Relaxed structures: Fm-3m SrCl2(111) on Fm-3m ZrO2(111)

4 cells of SrCl2(111) on 7 of ZrO2(111), with [1-10] along [2-31]; the film is strained by −3.5% and −3.5% in the plane and +4.9% along its normal. The learned potential PET-MAD placed the film on the substrate, for up to three pairs of terminations. DFT then relaxed up to 6 Å on each side of the interface, with the rest of the substrate held and the rest of the film rigid, and the same atoms of each slab alone.

The interface (40 Cl, 98 O, 20 Sr and 49 Zr atoms), relaxed in r2SCAN+rVV10:
207
Lattice="-1.7963 9.3339 0 -7.1852 -6.2226 0 0 0 56" pbc="T T F"
O -7.182 -4.148 7.613
O -5.386 -1.037 7.613
O -1.793 -1.037 7.613
O -7.182 2.074 7.613
O -3.59 2.074 7.613
O -5.386 5.186 7.613
O -1.793 5.186 7.613
Zr -5.391 -3.12 8.407
Zr -7.187 -0.008 8.407
Zr -3.594 -0.008 8.407
Zr -5.391 3.103 8.407
Zr -1.798 3.103 8.407
Zr -3.594 6.214 8.407
Zr -1.798 9.326 8.407
O -7.183 -2.076 9.147
O -3.591 -2.076 9.147
O -5.387 1.035 9.147
O -1.794 1.035 9.147
O -7.183 4.146 9.147
O -3.591 4.146 9.147
O -1.794 7.258 9.147
O -5.388 -3.113 10.555
O -7.184 -0.002 10.555
O -3.592 -0.002 10.555
O -5.388 3.109 10.555
O -1.796 3.109 10.555
O -3.592 6.221 10.555
O -1.796 9.332 10.555
Zr -7.19 -2.076 11.3
Zr -3.597 -2.076 11.3
Zr -5.393 1.035 11.3
Zr -1.801 1.035 11.3
Zr -7.19 4.146 11.3
Zr -3.597 4.146 11.3
Zr -1.801 7.257 11.3
O -7.184 -4.15 12.029
O -5.388 -1.039 12.029
O -1.796 -1.039 12.029
O -7.184 2.073 12.029
O -3.592 2.072 12.029
O -5.388 5.184 12.029
O -1.796 5.184 12.029
O -7.185 -2.074 13.499
O -3.593 -2.074 13.499
O -5.389 1.037 13.499
O -1.796 1.037 13.499
O -7.185 4.148 13.499
O -3.593 4.148 13.499
O -1.796 7.26 13.499
Zr -7.185 -4.148 14.232
Zr -5.389 -1.037 14.232
Zr -1.796 -1.037 14.232
Zr -7.185 2.074 14.232
Zr -3.593 2.074 14.232
Zr -5.389 5.186 14.232
Zr -1.796 5.186 14.232
O -5.389 -3.111 14.966
O -7.185 0 14.966
O -3.593 0 14.966
O 0 0 14.966
O -5.389 3.111 14.966
O -1.796 3.111 14.966
O -3.593 6.223 14.966
O -7.185 -4.148 16.432
O -5.389 -1.037 16.432
O -1.796 -1.037 16.432
O -7.185 2.074 16.432
O -3.593 2.074 16.432
O -5.389 5.186 16.432
O -1.796 5.186 16.432
Zr -5.389 -3.111 17.166
Zr -7.185 0 17.166
Zr -3.593 0 17.166
Zr 0 0 17.166
Zr -5.389 3.111 17.166
Zr -1.796 3.111 17.166
Zr -3.593 6.223 17.166
O -7.185 -2.074 17.899
O -3.593 -2.074 17.899
O -5.389 1.037 17.899
O -1.796 1.037 17.899
O -7.185 4.148 17.899
O -3.593 4.148 17.899
O -1.796 7.26 17.899
O -5.389 -3.111 19.366
O -7.185 0 19.366
O -3.593 0 19.366
O 0 0 19.366
O -5.389 3.111 19.366
O -1.796 3.111 19.366
O -3.593 6.223 19.366
Zr -7.185 -2.074 20.099
Zr -3.593 -2.074 20.099
Zr -5.389 1.037 20.099
Zr -1.796 1.037 20.099
Zr -7.185 4.148 20.099
Zr -3.593 4.148 20.099
Zr -1.796 7.26 20.099
O -7.185 -4.148 20.832
O -5.389 -1.037 20.832
O -1.796 -1.037 20.832
O -7.185 2.074 20.832
O -3.593 2.074 20.832
O -5.389 5.186 20.832
O -1.796 5.186 20.832
O -7.182 -2.119 22.277
O -3.579 -2.087 22.312
O -1.778 1.041 22.321
O -5.393 1.084 22.333
O -3.606 4.145 22.272
O -1.787 7.296 22.273
O -7.211 4.13 22.359
Zr -7.18 -4.143 23.03
Zr -5.408 -1.014 23.031
Zr -7.213 2.03 23.047
Zr -3.577 2.091 23.043
Zr -1.767 5.181 23.005
Zr -1.832 -1.047 23.054
Zr -5.379 5.215 23.066
O -7.215 -0.043 23.704
O -3.59 -0.005 23.748
O -3.496 6.201 23.747
O -5.403 -3.079 23.769
O -5.331 3.204 23.838
O -1.826 3.158 23.785
O -1.87 9.243 23.878
O -7.236 -4.159 25.141
O -7.087 1.981 25.144
O -5.416 -0.945 25.157
O -3.548 1.997 25.208
O -1.726 5.189 25.242
O -5.325 5.426 25.242
O -2.015 -1.175 25.328
Zr -5.429 -3.062 25.923
Zr -5.362 3.128 25.905
Zr -1.755 3.059 25.94
Zr -3.412 6.129 25.892
Zr -3.665 -0.015 25.96
Zr -0.006 0.01 25.952
Zr -7.137 0.059 26.072
O -7.162 4.122 26.488
O -1.718 7.31 26.647
O -7.214 -2.165 26.726
O -3.594 4.149 26.651
O -1.699 0.999 26.768
O -5.353 1.152 26.78
O -4.231 -1.901 27.121
Cl -6.947 -0.105 28.953
Cl -3.653 7.4 29.019
Cl -3.046 2.78 29.322
Cl -7.634 4.246 29.279
Sr -4.787 -2.281 29.599
Sr -1.27 0.735 30.409
Sr -5.766 2.301 30.445
Sr -2.181 5.35 30.508
Cl -4.046 0.032 31.243
Cl -7.359 -2.809 31.332
Cl -4.97 5.029 31.334
Cl -8.451 1.739 31.554
Cl -1.315 0.787 33.396
Cl -5.688 2.301 33.414
Cl -2.183 5.361 33.47
Cl -4.846 -2.356 33.594
Sr -7.549 -2.885 34.558
Sr -3.956 0.227 34.558
Sr -8.447 1.782 34.558
Sr -4.854 4.894 34.558
Cl -5.753 -4.959 35.654
Cl -2.16 -1.848 35.654
Cl -6.651 -0.292 35.654
Cl -3.058 2.819 35.654
Cl -7.549 -2.885 37.678
Cl -3.956 0.226 37.678
Cl -8.447 1.782 37.678
Cl -4.854 4.893 37.678
Sr -5.752 -4.959 38.774
Sr -2.16 -1.848 38.774
Sr -6.65 -0.292 38.774
Sr -3.058 2.819 38.774
Cl -4.854 -2.366 39.87
Cl -1.262 0.745 39.87
Cl -5.753 2.301 39.87
Cl -2.16 5.412 39.87
Cl -5.752 -4.959 41.894
Cl -2.16 -1.848 41.894
Cl -6.651 -0.292 41.894
Cl -3.058 2.819 41.894
Sr -4.854 -2.366 42.99
Sr -1.262 0.745 42.99
Sr -5.752 2.301 42.99
Sr -2.16 5.412 42.99
Cl -7.548 -2.884 44.086
Cl -3.956 0.227 44.086
Cl -8.447 1.783 44.086
Cl -4.854 4.894 44.086
Cl -4.855 -2.367 46.087
Cl -1.262 0.744 46.087
Cl -5.753 2.3 46.087
Cl -2.161 5.411 46.087
Sr -7.55 -2.886 47.189
Sr -3.958 0.226 47.189
Sr -8.448 1.781 47.189
Sr -4.856 4.892 47.189
Cl -5.752 -4.957 48.391
Cl -2.159 -1.846 48.391
Cl -6.65 -0.291 48.391
Cl -3.058 2.821 48.391

The strained slab of Fm-3m SrCl2(111) alone (40 Cl and 20 Sr atoms), relaxed in r2SCAN+rVV10:
60
Lattice="-1.7963 9.3339 0 -7.1852 -6.2226 0 0 0 33.6" pbc="T T F"
Cl -5.747 -4.952 7.184
Cl -2.154 -1.836 7.184
Cl -6.643 -0.282 7.185
Cl -3.052 2.831 7.186
Sr -4.85 -2.356 8.385
Sr -1.256 0.756 8.386
Sr -5.748 2.312 8.386
Sr -2.155 5.424 8.387
Cl -7.544 -2.873 9.486
Cl -3.951 0.237 9.485
Cl -8.441 1.794 9.488
Cl -4.848 4.905 9.487
Cl -4.849 -2.354 11.492
Cl -1.257 0.757 11.489
Cl -5.747 2.312 11.489
Cl -2.155 5.423 11.487
Sr -7.543 -2.873 12.584
Sr -3.951 0.238 12.584
Sr -8.441 1.794 12.584
Sr -4.849 4.905 12.584
Cl -5.747 -4.948 13.679
Cl -2.155 -1.836 13.679
Cl -6.646 -0.281 13.679
Cl -3.053 2.831 13.679
Cl -7.543 -2.874 15.704
Cl -3.951 0.238 15.704
Cl -8.442 1.793 15.704
Cl -4.849 4.904 15.704
Sr -5.747 -4.947 16.799
Sr -2.154 -1.836 16.799
Sr -6.645 -0.28 16.799
Sr -3.053 2.831 16.799
Cl -4.849 -2.355 17.895
Cl -1.257 0.756 17.895
Cl -5.747 2.312 17.895
Cl -2.155 5.423 17.895
Cl -5.747 -4.948 19.919
Cl -2.155 -1.837 19.919
Cl -6.645 -0.281 19.919
Cl -3.053 2.83 19.919
Sr -4.849 -2.355 21.015
Sr -1.256 0.757 21.015
Sr -5.747 2.312 21.015
Sr -2.154 5.424 21.015
Cl -7.543 -2.873 22.111
Cl -3.951 0.238 22.111
Cl -8.441 1.794 22.111
Cl -4.849 4.905 22.111
Cl -4.85 -2.356 24.113
Cl -1.257 0.756 24.113
Cl -5.748 2.311 24.113
Cl -2.155 5.423 24.113
Sr -7.545 -2.874 25.215
Sr -3.952 0.237 25.215
Sr -8.443 1.793 25.215
Sr -4.85 4.904 25.215
Cl -5.747 -4.946 26.416
Cl -2.154 -1.835 26.416
Cl -6.645 -0.279 26.416
Cl -3.052 2.832 26.416
